Relaxed point defects in HfN2Zn (P3m1)

Each is one defect in a periodic cell, named by the atoms that it adds and removes. Nearby atoms may have rearranged, and its site needn't be the most stable one. Unless it was free, the lattice is the bulk crystal's, which may come from another functional.

N in place of one Hf atom (Hf17N37Zn18, charge -5), loosely relaxed in r2SCAN:
72
Lattice="9.7379 0 0 4.869 8.4333 0 0 0 10.5617" pbc="T T T"
Hf 8.056 8.376 0.035
N 11.314 4.648 1.242
N 4.83 4.673 1.239
N 3.231 1.856 1.275
N 6.469 1.864 1.259
N 9.7 1.955 1.277
N 8.11 4.658 1.278
N 12.835 7.391 1.316
N 9.717 7.467 1.318
N 6.581 7.351 1.399
Zn 1.441 0.814 2.144
Zn 8.213 0.824 2.139
Zn 4.876 0.918 2.244
Zn 3.172 3.725 2.199
Zn 9.716 3.726 2.246
Zn 6.484 3.753 2.198
Zn 4.824 6.678 2.167
Zn 8.113 6.463 2.313
Zn 11.303 6.517 2.3
N 8.082 0.927 4.147
N 1.625 0.93 4.155
N 4.871 0.926 4.188
N 3.208 3.773 4.164
N 6.463 3.783 4.157
N 9.716 3.793 4.199
N 4.857 6.57 4.177
N 8.13 6.549 4.255
N 11.338 6.571 4.259
Hf 9.696 0.024 5.134
Hf 4.844 2.813 5.126
Hf 11.312 2.798 5.116
Hf 3.247 5.616 5.148
Hf 8.116 8.426 5.116
Hf 6.488 0.023 5.227
Hf 8.069 2.785 5.155
Hf 6.462 5.607 5.169
Hf 9.729 5.604 5.227
N 9.677 1.921 6.308
N 3.286 1.914 6.442
N 6.427 1.943 6.404
N 4.858 4.695 6.454
N 8.091 4.694 6.512
N 11.361 4.687 6.518
N 6.518 7.506 6.486
N 9.751 7.527 6.538
N 13.021 7.524 6.501
Zn 1.99 0.85 7.451
Zn 4.915 6.565 7.534
Zn 5.092 0.961 7.634
Zn 6.546 3.678 7.593
Zn 9.785 3.684 7.564
Zn 3.262 3.776 7.568
Zn 8.152 6.548 7.606
Zn 11.424 6.602 7.588
Zn 8.834 0.785 7.881
N 10.54 1.413 8.843
N 7.683 1.058 9.322
N 4.795 6.347 9.384
N 1.779 0.677 9.542
N 4.81 0.908 9.521
N 3.164 3.683 9.485
N 6.426 3.752 9.509
N 9.606 3.823 9.467
N 8.099 6.51 9.519
N 11.319 6.528 9.495
Hf 11.231 2.612 10.372
Hf 8.078 2.693 10.411
Hf 4.8 2.772 10.426
Hf 6.371 5.701 10.442
Hf 9.686 5.558 10.521
Hf 12.979 5.645 10.462
Hf 11.386 8.404 10.478

N in place of one Hf atom (Hf17N37Zn18, charge -2, atomic moments summing to 0.7 μB), loosely relaxed in r2SCAN:
72
Lattice="9.7379 0 0 4.869 8.4333 0 0 0 10.5617" pbc="T T T"
Hf 6.582 5.596 0.115
Hf 12.877 5.589 0.113
N 3.241 1.882 1.215
N 6.506 1.881 1.218
N 4.872 4.697 1.241
N 8.115 4.728 1.248
N 9.741 7.486 1.237
N 9.74 2.036 1.267
N 11.358 4.723 1.253
N 6.602 7.438 1.31
N 12.882 7.439 1.306
Zn 1.471 0.87 2.149
Zn 8.262 0.871 2.148
Zn 4.868 0.933 2.205
Zn 3.255 3.667 2.246
Zn 6.48 3.668 2.246
Zn 4.865 6.754 2.174
Zn 9.733 3.78 2.261
Zn 8.177 6.63 2.297
Zn 11.303 6.635 2.298
N 8.106 0.927 4.15
N 1.625 0.927 4.15
N 4.865 0.924 4.17
N 3.234 3.735 4.174
N 6.498 3.737 4.174
N 9.733 3.76 4.208
N 4.864 6.549 4.158
N 8.13 6.548 4.224
N 11.34 6.549 4.224
Hf 1.605 2.781 5.136
Hf 8.1 2.779 5.138
Hf 6.482 5.596 5.109
Hf 12.963 5.594 5.115
Hf 14.591 8.421 5.1
Hf 4.854 2.789 5.16
Hf 9.724 5.599 5.206
Hf 8.101 8.424 5.154
Hf 11.342 8.425 5.155
N 3.26 1.884 6.445
N 6.486 1.886 6.446
N 9.742 1.871 6.464
N 4.877 4.663 6.461
N 8.111 4.682 6.499
N 11.375 4.681 6.499
N 6.488 7.487 6.477
N 9.744 7.508 6.516
N 12.996 7.489 6.472
Zn 4.867 6.491 7.359
Zn 1.579 0.914 7.505
Zn 8.15 0.916 7.501
Zn 9.735 3.728 7.54
Zn 4.867 0.934 7.564
Zn 3.213 3.73 7.566
Zn 6.521 3.734 7.567
Zn 8.097 6.553 7.556
Zn 11.373 6.554 7.556
N 1.879 1.076 9.342
N 7.864 1.067 9.341
N 4.859 6.629 9.33
N 4.872 0.928 9.485
N 3.26 3.832 9.49
N 6.481 3.83 9.491
N 9.736 3.767 9.46
N 8.078 6.543 9.484
N 11.394 6.539 9.486
N 4.875 7.818 9.583
Hf 3.175 0.016 10.442
Hf 6.562 0.012 10.443
Hf 1.577 2.718 10.417
Hf 8.145 2.715 10.412
Hf 4.864 2.816 10.359
Hf 9.729 5.643 10.428

N in place of one Hf atom (Hf17N37Zn18, charge -4, atomic moments summing to 0.7 μB), loosely relaxed in r2SCAN:
72
Lattice="9.7379 0 0 4.869 8.4333 0 0 0 10.5617" pbc="T T T"
Hf 8.142 8.363 0.123
N 6.522 1.862 1.248
N 4.869 4.688 1.244
N 3.306 1.879 1.309
N 9.74 1.974 1.304
N 8.141 4.67 1.288
N 11.354 4.653 1.261
N 12.871 7.397 1.304
N 9.764 7.469 1.33
N 6.619 7.377 1.389
Zn 8.249 0.828 2.117
Zn 1.463 0.825 2.155
Zn 3.236 3.747 2.221
Zn 6.503 3.759 2.202
Zn 4.859 6.675 2.155
Zn 4.948 0.942 2.254
Zn 9.736 3.749 2.255
Zn 8.137 6.451 2.316
Zn 11.344 6.524 2.29
N 8.069 0.919 4.131
N 1.604 0.925 4.154
N 4.856 0.921 4.199
N 3.217 3.754 4.185
N 6.452 3.758 4.169
N 9.707 3.78 4.205
N 4.843 6.534 4.165
N 11.328 6.546 4.25
N 8.109 6.535 4.253
Hf 8.065 2.782 5.128
Hf 11.311 2.805 5.099
Hf 8.096 8.416 5.119
Hf 14.545 8.408 5.058
Hf 4.839 2.801 5.159
Hf 6.451 5.596 5.177
Hf 9.707 5.604 5.222
Hf 12.964 5.597 5.157
Hf 11.33 8.423 5.189
N 9.675 1.891 6.347
N 6.455 1.897 6.446
N 3.238 1.872 6.459
N 4.846 4.673 6.465
N 8.087 4.683 6.516
N 11.35 4.673 6.515
N 6.485 7.476 6.465
N 9.728 7.513 6.525
N 12.992 7.511 6.473
Zn 1.613 0.899 7.244
Zn 4.857 6.588 7.541
Zn 4.907 0.934 7.61
Zn 8.315 0.893 7.58
Zn 3.215 3.742 7.582
Zn 6.49 3.71 7.593
Zn 9.71 3.738 7.572
Zn 8.11 6.576 7.614
Zn 11.369 6.566 7.576
N 0.969 1.408 8.929
N 7.848 1.043 9.364
N 4.845 6.34 9.39
N 4.832 0.9 9.525
N 3.208 3.683 9.5
N 6.472 3.745 9.511
N 9.666 3.817 9.485
N 8.141 6.53 9.526
N 11.358 6.536 9.484
N 1.796 0.716 9.664
Hf 8.116 2.722 10.43
Hf 4.834 2.774 10.433
Hf 6.418 5.688 10.436
Hf 1.549 2.683 10.476
Hf 9.728 5.57 10.518
Hf 3.284 5.651 10.459
Hf 11.443 8.411 10.453

Zn in place of one N atom (Hf18N35Zn19, charge +1), loosely relaxed in r2SCAN:
72
Lattice="9.7379 0 0 4.869 8.4333 0 0 0 10.5617" pbc="T T T"
N 8.072 4.808 1.147
N 6.575 7.39 1.141
N 9.761 7.514 1.145
N 3.267 1.865 1.21
N 6.474 1.867 1.202
N 4.865 4.678 1.183
N 11.376 4.728 1.195
N 12.957 7.452 1.177
Zn 9.628 1.775 2.075
Zn 1.884 0.634 2.233
Zn 4.812 0.93 2.231
Zn 3.258 3.761 2.246
Zn 6.486 3.766 2.235
Zn 9.636 4.06 2.22
Zn 11.306 6.503 2.234
Zn 4.875 6.551 2.226
Zn 8.167 6.573 2.23
Zn 7.578 0.589 2.33
N 1.655 0.963 4.148
N 8.154 0.972 4.114
N 4.902 0.958 4.167
N 3.266 3.769 4.17
N 6.512 3.768 4.164
N 9.765 3.788 4.171
N 4.889 6.58 4.159
N 8.13 6.582 4.168
N 11.389 6.597 4.168
Hf 0.023 0.007 5.135
Hf 3.264 0.021 5.138
Hf 1.641 2.834 5.146
Hf 4.879 2.829 5.134
Hf 8.127 2.844 5.135
Hf 3.261 5.634 5.131
Hf 6.501 5.634 5.133
Hf 9.756 5.641 5.132
Hf 6.496 0.016 5.19
N 3.267 1.903 6.476
N 6.531 1.903 6.472
N 9.765 1.898 6.459
N 4.888 4.707 6.481
N 8.139 4.703 6.467
N 11.391 4.705 6.477
N 6.51 7.526 6.46
N 9.774 7.531 6.461
N 13.017 7.536 6.467
Zn 1.63 0.966 7.529
Zn 4.879 0.983 7.49
Zn 8.167 0.983 7.537
Zn 3.261 3.769 7.527
Zn 6.507 3.77 7.508
Zn 9.757 3.758 7.528
Zn 4.884 6.58 7.496
Zn 8.13 6.577 7.462
Zn 11.389 6.567 7.483
N 4.871 0.943 9.416
N 6.483 3.722 9.447
N 4.853 6.547 9.431
N 8.12 6.559 9.38
N 11.367 6.556 9.408
N 1.59 0.953 9.48
N 8.165 0.965 9.496
N 3.201 3.709 9.473
N 9.736 3.71 9.481
Hf 8.108 8.406 10.346
Hf 11.346 8.417 10.341
Hf 4.854 2.803 10.429
Hf 8.056 2.848 10.437
Hf 6.498 5.622 10.416
Hf 9.717 5.622 10.353
Hf 12.967 5.611 10.425
Hf 4.868 8.351 10.415
Hf 1.631 2.819 10.488

Zn in place of one N atom (Hf18N35Zn19, charge +3), loosely relaxed in r2SCAN:
72
Lattice="9.7379 0 0 4.869 8.4333 0 0 0 10.5617" pbc="T T T"
N 3.274 1.88 1.199
N 6.473 1.882 1.195
N 4.875 4.691 1.193
N 8.105 4.703 1.173
N 11.377 4.705 1.192
N 6.501 7.478 1.176
N 9.743 7.5 1.155
N 12.982 7.476 1.192
Zn 1.99 0.736 2.239
Zn 7.765 0.738 2.231
Zn 4.873 0.914 2.232
Zn 9.743 4.174 2.243
Zn 8.144 6.58 2.234
Zn 11.34 6.579 2.233
Zn 3.263 3.758 2.263
Zn 6.471 3.753 2.262
Zn 4.863 6.548 2.263
Zn 9.742 1.877 2.988
N 1.568 0.967 4.131
N 8.173 0.967 4.132
N 9.738 3.682 4.132
N 4.869 0.936 4.167
N 3.237 3.74 4.187
N 6.504 3.741 4.186
N 4.87 6.57 4.187
N 8.117 6.558 4.166
N 11.36 6.557 4.168
Hf 4.863 2.81 5.129
Hf 3.246 5.608 5.129
Hf 6.476 5.608 5.127
Hf 9.73 5.611 5.142
Hf 8.107 8.425 5.141
Hf 11.35 8.425 5.138
Hf 1.661 2.826 5.263
Hf 8.064 2.822 5.26
Hf 4.858 8.379 5.258
N 9.742 7.5 6.426
N 3.246 1.874 6.485
N 6.503 1.873 6.489
N 9.745 1.879 6.505
N 4.876 4.69 6.498
N 8.126 4.683 6.488
N 11.363 4.684 6.484
N 6.5 7.511 6.486
N 12.987 7.51 6.486
Zn 4.871 0.949 7.486
Zn 3.281 3.77 7.525
Zn 6.462 3.768 7.529
Zn 4.87 6.524 7.526
Zn 8.109 6.558 7.484
Zn 11.371 6.56 7.485
Zn 1.618 0.941 7.562
Zn 8.121 0.94 7.565
Zn 9.739 3.741 7.562
N 4.87 0.95 9.417
N 8.106 6.553 9.417
N 11.373 6.553 9.416
N 1.585 0.963 9.509
N 8.155 0.958 9.51
N 3.24 3.743 9.459
N 6.49 3.739 9.463
N 9.742 3.699 9.51
N 4.863 6.558 9.459
Hf 9.733 5.628 10.347
Hf 8.12 8.42 10.346
Hf 11.34 8.418 10.348
Hf 1.701 2.854 10.412
Hf 8.036 2.853 10.411
Hf 4.869 8.338 10.408
Hf 4.861 2.796 10.452
Hf 6.5 5.627 10.466
Hf 12.972 5.621 10.453

Zn in place of one N atom (Hf18N35Zn19, charge +5), relaxed in r2SCAN:
72
Lattice="9.7379 0 0 4.869 8.4333 0 0 0 10.5617" pbc="T T T"
N 9.745 7.506 1.149
N 3.238 1.889 1.183
N 6.506 1.892 1.183
N 4.877 4.691 1.191
N 8.117 4.679 1.174
N 11.372 4.681 1.184
N 6.481 7.51 1.171
N 13.005 7.506 1.18
Zn 4.869 0.916 2.223
Zn 8.151 6.586 2.224
Zn 11.332 6.582 2.224
Zn 2.08 0.678 2.299
Zn 7.659 0.675 2.298
Zn 3.255 3.763 2.261
Zn 6.484 3.756 2.263
Zn 9.744 4.284 2.301
Zn 4.862 6.552 2.263
Zn 9.745 1.875 3.284
N 1.573 0.968 4.13
N 8.175 0.968 4.125
N 9.741 3.681 4.122
N 4.873 0.927 4.153
N 3.231 3.736 4.183
N 6.512 3.736 4.184
N 4.87 6.576 4.185
N 8.127 6.562 4.153
N 11.358 6.56 4.155
Hf 4.864 2.814 5.097
Hf 3.247 5.61 5.1
Hf 6.486 5.613 5.097
Hf 9.736 5.635 5.163
Hf 8.124 8.419 5.158
Hf 11.329 8.412 5.153
Hf 1.69 2.844 5.319
Hf 8.043 2.838 5.313
Hf 4.86 8.349 5.312
N 9.747 7.497 6.424
N 3.246 1.867 6.477
N 6.506 1.868 6.482
N 9.744 1.878 6.517
N 4.875 4.684 6.467
N 8.133 4.685 6.477
N 11.355 4.684 6.48
N 6.504 7.504 6.478
N 12.991 7.505 6.483
Zn 4.874 0.962 7.488
Zn 3.312 3.782 7.507
Zn 6.431 3.781 7.506
Zn 4.875 6.489 7.508
Zn 8.099 6.551 7.488
Zn 11.389 6.553 7.489
Zn 1.613 0.94 7.562
Zn 8.123 0.942 7.563
Zn 9.736 3.737 7.569
N 4.867 0.961 9.417
N 3.258 3.758 9.431
N 6.471 3.76 9.429
N 4.869 6.535 9.433
N 8.099 6.547 9.417
N 11.377 6.547 9.417
N 1.581 0.961 9.503
N 8.151 0.961 9.505
N 9.735 3.693 9.513
Hf 1.731 2.867 10.339
Hf 7.988 2.868 10.345
Hf 9.726 5.626 10.328
Hf 4.859 8.3 10.337
Hf 8.119 8.414 10.323
Hf 11.336 8.416 10.327
Hf 4.861 2.798 10.463
Hf 6.492 5.621 10.473
Hf 12.965 5.621 10.461

Zn in place of one N atom (Hf18N35Zn19, charge -1), loosely relaxed in r2SCAN:
72
Lattice="9.7379 0 0 4.869 8.4333 0 0 0 10.5617" pbc="T T T"
N 3.354 1.873 1.165
N 6.383 1.878 1.172
N 4.881 4.698 1.193
N 8.085 4.804 1.181
N 11.411 4.792 1.169
N 6.579 7.419 1.179
N 12.935 7.414 1.174
N 9.757 7.512 1.163
Zn 9.756 1.884 1.787
Zn 1.916 0.763 2.22
Zn 7.845 0.801 2.231
Zn 4.868 0.934 2.234
Zn 3.245 3.755 2.211
Zn 6.486 3.76 2.225
Zn 9.727 4.088 2.223
Zn 4.872 6.561 2.223
Zn 8.153 6.584 2.235
Zn 11.356 6.574 2.234
N 1.637 0.923 4.173
N 4.867 0.941 4.177
N 8.081 0.923 4.193
N 6.485 3.748 4.166
N 3.247 3.752 4.157
N 9.734 3.768 4.175
N 4.867 6.556 4.165
N 8.106 6.558 4.178
N 11.36 6.556 4.177
Hf 4.852 2.803 5.144
Hf 8.095 2.8 5.13
Hf 11.35 2.802 5.114
Hf 6.478 5.609 5.141
Hf 9.724 5.612 5.147
Hf 12.974 5.613 5.141
Hf 8.103 8.423 5.149
Hf 14.588 8.422 5.128
Hf 11.346 8.423 5.152
N 3.246 1.894 6.473
N 6.499 1.891 6.483
N 9.744 1.882 6.461
N 4.873 4.694 6.481
N 8.118 4.685 6.477
N 11.369 4.685 6.47
N 6.488 7.505 6.47
N 9.742 7.504 6.471
N 12.999 7.503 6.479
Zn 4.87 0.95 7.488
Zn 1.609 0.951 7.53
Zn 9.738 3.737 7.533
Zn 3.239 3.754 7.523
Zn 6.499 3.755 7.532
Zn 4.871 6.577 7.528
Zn 8.112 6.562 7.484
Zn 11.365 6.563 7.488
Zn 8.132 0.955 7.551
N 4.881 0.928 9.404
N 8.132 6.568 9.399
N 11.36 6.571 9.404
N 1.604 0.952 9.469
N 8.163 0.965 9.497
N 6.512 3.747 9.459
N 9.745 3.722 9.472
N 3.251 3.751 9.452
N 4.879 6.576 9.453
Hf 4.876 2.794 10.413
Hf 6.506 5.627 10.421
Hf 9.74 5.62 10.37
Hf 12.979 5.627 10.417
Hf 8.116 8.426 10.368
Hf 11.355 8.424 10.39
Hf 1.648 2.816 10.466
Hf 8.097 2.824 10.506
Hf 4.867 8.399 10.497

Zn in place of one N atom (Hf18N35Zn19, charge -3), relaxed in r2SCAN:
72
Lattice="9.7379 0 0 4.869 8.4333 0 0 0 10.5617" pbc="T T T"
Hf 9.74 0.022 0.009
N 3.366 1.871 1.199
N 6.39 1.88 1.201
N 4.881 4.689 1.208
N 8.079 4.794 1.213
N 11.415 4.792 1.204
N 6.563 7.404 1.213
N 12.945 7.403 1.206
N 9.753 7.507 1.223
Zn 9.75 1.877 1.746
Zn 4.878 0.929 2.247
Zn 3.242 3.752 2.215
Zn 6.502 3.754 2.227
Zn 4.876 6.548 2.231
Zn 8.144 6.583 2.25
Zn 11.361 6.577 2.249
Zn 1.89 0.808 2.276
Zn 7.869 0.808 2.278
Zn 9.748 4.033 2.28
N 1.647 0.907 4.245
N 4.864 0.936 4.199
N 8.079 0.915 4.248
N 6.486 3.747 4.179
N 3.244 3.75 4.17
N 4.865 6.557 4.181
N 8.109 6.555 4.203
N 11.355 6.556 4.199
N 9.727 3.789 4.255
Hf 11.341 2.797 5.132
Hf 4.851 2.797 5.16
Hf 8.098 2.793 5.156
Hf 6.473 5.608 5.158
Hf 9.723 5.617 5.19
Hf 12.971 5.607 5.161
Hf 8.107 8.415 5.174
Hf 11.346 8.415 5.173
Hf 14.596 8.419 5.168
N 3.256 1.896 6.49
N 6.486 1.895 6.493
N 9.742 1.878 6.494
N 4.872 4.694 6.458
N 8.104 4.696 6.502
N 11.376 4.693 6.494
N 6.484 7.492 6.497
N 9.737 7.505 6.518
N 12.986 7.491 6.496
Zn 4.866 0.953 7.527
Zn 3.239 3.754 7.541
Zn 6.487 3.757 7.543
Zn 4.862 6.565 7.544
Zn 8.097 6.567 7.534
Zn 11.364 6.566 7.531
Zn 1.625 0.945 7.559
Zn 8.106 0.943 7.568
Zn 9.734 3.753 7.557
N 4.878 0.918 9.435
N 4.872 6.555 9.446
N 8.133 6.562 9.445
N 11.353 6.565 9.439
N 1.66 0.917 9.472
N 8.089 0.915 9.478
N 3.26 3.749 9.452
N 6.493 3.744 9.45
N 9.744 3.779 9.469
Hf 4.873 2.799 10.398
Hf 3.247 5.616 10.398
Hf 6.492 5.614 10.407
Hf 9.738 5.597 10.425
Hf 8.107 8.426 10.416
Hf 11.367 8.426 10.415
Hf 11.329 2.779 10.542
Hf 8.149 2.783 10.56

Zn in place of one N atom (Hf18N35Zn19, charge +2, atomic moments summing to 0.6 μB), loosely relaxed in r2SCAN:
72
Lattice="9.7379 0 0 4.869 8.4333 0 0 0 10.5617" pbc="T T T"
N 3.289 1.877 1.211
N 6.481 1.88 1.204
N 4.872 4.689 1.2
N 11.389 4.732 1.202
N 8.09 4.759 1.178
N 6.536 7.442 1.176
N 9.752 7.509 1.153
N 12.981 7.475 1.194
Zn 1.931 0.722 2.205
Zn 7.741 0.712 2.246
Zn 4.863 0.925 2.23
Zn 9.712 4.099 2.186
Zn 8.149 6.578 2.232
Zn 11.336 6.561 2.23
Zn 3.27 3.766 2.263
Zn 6.481 3.762 2.256
Zn 4.87 6.55 2.257
Zn 9.731 1.861 2.922
N 1.579 0.966 4.138
N 8.174 0.969 4.133
N 9.742 3.694 4.134
N 4.877 0.94 4.169
N 3.243 3.744 4.19
N 6.502 3.743 4.186
N 4.872 6.567 4.188
N 8.115 6.559 4.169
N 11.368 6.565 4.168
Hf 4.866 2.809 5.14
Hf 3.245 5.613 5.135
Hf 6.483 5.611 5.134
Hf 9.737 5.607 5.121
Hf 8.11 8.431 5.127
Hf 1.65 2.824 5.247
Hf 8.077 2.83 5.243
Hf 4.869 8.388 5.247
Hf 11.351 8.427 5.151
N 9.749 7.503 6.427
N 3.248 1.88 6.483
N 6.515 1.874 6.49
N 9.747 1.879 6.504
N 4.871 4.689 6.498
N 8.128 4.686 6.478
N 11.366 4.685 6.481
N 6.499 7.51 6.479
N 12.993 7.517 6.49
Zn 4.87 0.95 7.487
Zn 3.27 3.768 7.545
Zn 6.467 3.768 7.532
Zn 4.871 6.531 7.53
Zn 8.116 6.562 7.475
Zn 11.368 6.56 7.484
Zn 1.626 0.943 7.566
Zn 8.134 0.95 7.584
Zn 9.74 3.75 7.56
N 4.87 0.948 9.417
N 8.111 6.557 9.402
N 11.372 6.556 9.415
N 1.59 0.96 9.509
N 8.164 0.966 9.531
N 3.206 3.719 9.483
N 6.495 3.734 9.462
N 9.738 3.711 9.501
N 4.863 6.564 9.457
Hf 9.722 5.631 10.344
Hf 8.117 8.41 10.345
Hf 4.861 2.803 10.443
Hf 8.051 2.855 10.443
Hf 12.972 5.614 10.442
Hf 4.875 8.347 10.437
Hf 11.342 8.419 10.351
Hf 1.639 2.825 10.485
Hf 6.497 5.62 10.454

Zn in place of one N atom (Hf18N35Zn19, charge +4, atomic moments summing to 0.6 μB), loosely relaxed in r2SCAN:
72
Lattice="9.7379 0 0 4.869 8.4333 0 0 0 10.5617" pbc="T T T"
N 9.745 7.503 1.149
N 3.259 1.883 1.188
N 6.49 1.884 1.192
N 4.875 4.691 1.193
N 8.113 4.694 1.174
N 11.373 4.696 1.186
N 6.495 7.493 1.174
N 12.99 7.492 1.188
Zn 4.872 0.916 2.227
Zn 8.15 6.583 2.23
Zn 11.336 6.581 2.229
Zn 2.044 0.702 2.275
Zn 7.706 0.702 2.273
Zn 3.257 3.76 2.259
Zn 6.477 3.754 2.259
Zn 9.743 4.237 2.28
Zn 4.863 6.55 2.259
Zn 9.742 1.877 3.133
N 1.568 0.968 4.13
N 8.177 0.97 4.131
N 9.738 3.681 4.129
N 4.87 0.934 4.159
N 3.237 3.739 4.182
N 6.504 3.74 4.181
N 4.87 6.57 4.182
N 8.119 6.56 4.161
N 11.361 6.558 4.162
Hf 4.864 2.81 5.118
Hf 3.246 5.61 5.118
Hf 6.481 5.609 5.117
Hf 11.337 8.42 5.147
Hf 9.734 5.627 5.155
Hf 8.119 8.422 5.153
Hf 1.677 2.837 5.29
Hf 8.05 2.833 5.287
Hf 4.859 8.362 5.285
N 9.745 7.499 6.429
N 3.244 1.873 6.481
N 6.505 1.87 6.485
N 9.744 1.878 6.509
N 4.874 4.687 6.48
N 8.13 4.683 6.481
N 11.36 4.682 6.483
N 6.501 7.508 6.48
N 12.988 7.508 6.483
Zn 4.872 0.958 7.486
Zn 3.295 3.776 7.521
Zn 6.449 3.775 7.516
Zn 4.872 6.507 7.515
Zn 8.104 6.555 7.484
Zn 11.38 6.556 7.487
Zn 1.616 0.939 7.561
Zn 8.121 0.939 7.563
Zn 9.737 3.74 7.565
N 4.867 0.955 9.417
N 6.483 3.752 9.444
N 4.867 6.546 9.443
N 8.101 6.55 9.416
N 11.375 6.55 9.418
N 1.581 0.958 9.505
N 8.156 0.959 9.506
N 3.247 3.747 9.452
N 9.736 3.697 9.511
Hf 9.728 5.63 10.333
Hf 8.121 8.415 10.331
Hf 11.34 8.419 10.334
Hf 1.71 2.858 10.38
Hf 8.004 2.86 10.378
Hf 4.862 8.31 10.375
Hf 4.871 2.798 10.455
Hf 6.495 5.622 10.466
Hf 12.972 5.626 10.455

Zn in place of one N atom (Hf18N35Zn19, charge -2, atomic moments summing to 0.7 μB), relaxed in r2SCAN:
72
Lattice="9.7379 0 0 4.869 8.4333 0 0 0 10.5617" pbc="T T T"
N 3.363 1.872 1.171
N 6.387 1.881 1.174
N 4.881 4.697 1.188
N 8.083 4.801 1.184
N 11.415 4.797 1.176
N 6.573 7.412 1.185
N 12.94 7.41 1.176
N 9.755 7.511 1.184
Zn 9.749 1.881 1.754
Zn 1.899 0.789 2.236
Zn 7.852 0.802 2.238
Zn 4.873 0.933 2.231
Zn 3.246 3.754 2.199
Zn 6.494 3.759 2.208
Zn 9.742 4.061 2.237
Zn 4.874 6.56 2.21
Zn 8.148 6.582 2.235
Zn 11.359 6.577 2.232
N 1.648 0.917 4.204
N 4.866 0.939 4.179
N 8.081 0.92 4.208
N 3.246 3.752 4.151
N 6.489 3.75 4.157
N 9.733 3.784 4.207
N 4.868 6.559 4.158
N 8.112 6.559 4.182
N 11.358 6.559 4.178
Hf 4.854 2.802 5.139
Hf 8.099 2.8 5.128
Hf 11.348 2.802 5.114
Hf 6.478 5.613 5.137
Hf 12.974 5.612 5.136
Hf 14.595 8.422 5.133
Hf 9.726 5.618 5.157
Hf 8.108 8.42 5.153
Hf 11.347 8.421 5.15
N 3.253 1.897 6.471
N 6.496 1.895 6.474
N 9.745 1.882 6.464
N 4.874 4.697 6.457
N 8.112 4.692 6.476
N 11.374 4.691 6.471
N 6.488 7.501 6.474
N 9.742 7.507 6.485
N 12.995 7.499 6.473
Zn 8.119 0.948 7.542
Zn 1.62 0.95 7.535
Zn 4.871 0.954 7.495
Zn 9.737 3.748 7.535
Zn 3.24 3.756 7.524
Zn 6.495 3.758 7.526
Zn 4.867 6.574 7.526
Zn 8.107 6.564 7.499
Zn 11.367 6.564 7.496
N 4.878 0.925 9.406
N 6.502 3.748 9.441
N 3.253 3.75 9.442
N 4.874 6.568 9.439
N 8.132 6.567 9.411
N 11.356 6.569 9.407
N 1.635 0.936 9.46
N 8.118 0.938 9.467
N 9.744 3.757 9.458
Hf 4.873 2.799 10.393
Hf 6.497 5.622 10.4
Hf 9.739 5.613 10.387
Hf 12.98 5.621 10.394
Hf 8.112 8.427 10.383
Hf 11.358 8.426 10.386
Hf 1.618 2.8 10.496
Hf 8.12 2.805 10.51
Hf 14.605 8.431 10.512

Zn in place of one Hf atom (Hf17N36Zn19, charge -1, atomic moments summing to 0.8 μB), loosely relaxed in r2SCAN:
72
Lattice="9.7379 0 0 4.869 8.4333 0 0 0 10.5617" pbc="T T T"
N 3.257 1.879 1.21
N 6.508 1.876 1.222
N 4.879 4.695 1.225
N 8.137 4.697 1.23
N 11.36 4.695 1.236
N 9.749 7.488 1.237
N 9.748 1.988 1.286
N 6.595 7.444 1.29
N 12.892 7.44 1.291
Zn 1.509 0.87 2.19
Zn 4.873 0.939 2.238
Zn 8.226 0.873 2.191
Zn 3.249 3.748 2.239
Zn 6.502 3.753 2.24
Zn 4.869 6.687 2.194
Zn 9.738 3.773 2.274
Zn 8.14 6.545 2.274
Zn 11.34 6.546 2.276
N 1.625 0.933 4.166
N 4.871 0.932 4.179
N 8.117 0.93 4.166
N 3.245 3.745 4.18
N 6.499 3.746 4.181
N 9.738 3.76 4.209
N 8.128 6.546 4.208
N 11.351 6.549 4.21
N 4.869 6.56 4.169
Hf 1.613 2.795 5.142
Hf 8.108 2.79 5.144
Hf 3.241 5.609 5.147
Hf 6.479 5.613 5.144
Hf 8.105 8.422 5.142
Hf 11.352 8.423 5.147
Hf 14.598 8.425 5.148
Hf 4.861 2.799 5.156
Hf 9.731 5.611 5.199
N 3.262 1.883 6.472
N 6.494 1.885 6.475
N 9.748 1.878 6.484
N 4.878 4.68 6.476
N 8.118 4.687 6.502
N 11.376 4.685 6.503
N 6.501 7.499 6.48
N 9.748 7.51 6.505
N 12.993 7.499 6.479
Zn 4.871 0.935 7.549
Zn 1.659 0.959 7.501
Zn 8.089 0.956 7.506
Zn 9.743 3.738 7.542
Zn 3.241 3.753 7.548
Zn 6.509 3.758 7.548
Zn 4.874 6.528 7.508
Zn 8.11 6.569 7.54
Zn 11.375 6.568 7.542
N 1.7 0.976 9.415
N 8.059 0.967 9.421
N 4.872 6.494 9.424
N 4.873 0.929 9.484
N 9.744 3.747 9.472
N 3.243 3.753 9.483
N 6.512 3.758 9.482
N 8.119 6.561 9.471
N 11.371 6.562 9.473
Zn 0.013 0.007 9.806
Hf 6.535 0.004 10.443
Hf 4.874 2.813 10.412
Hf 9.737 5.617 10.446
Hf 3.273 5.653 10.448
Hf 1.599 2.764 10.454
Hf 8.14 2.764 10.46
Hf 6.472 5.66 10.463
Hf 8.068 8.432 10.452
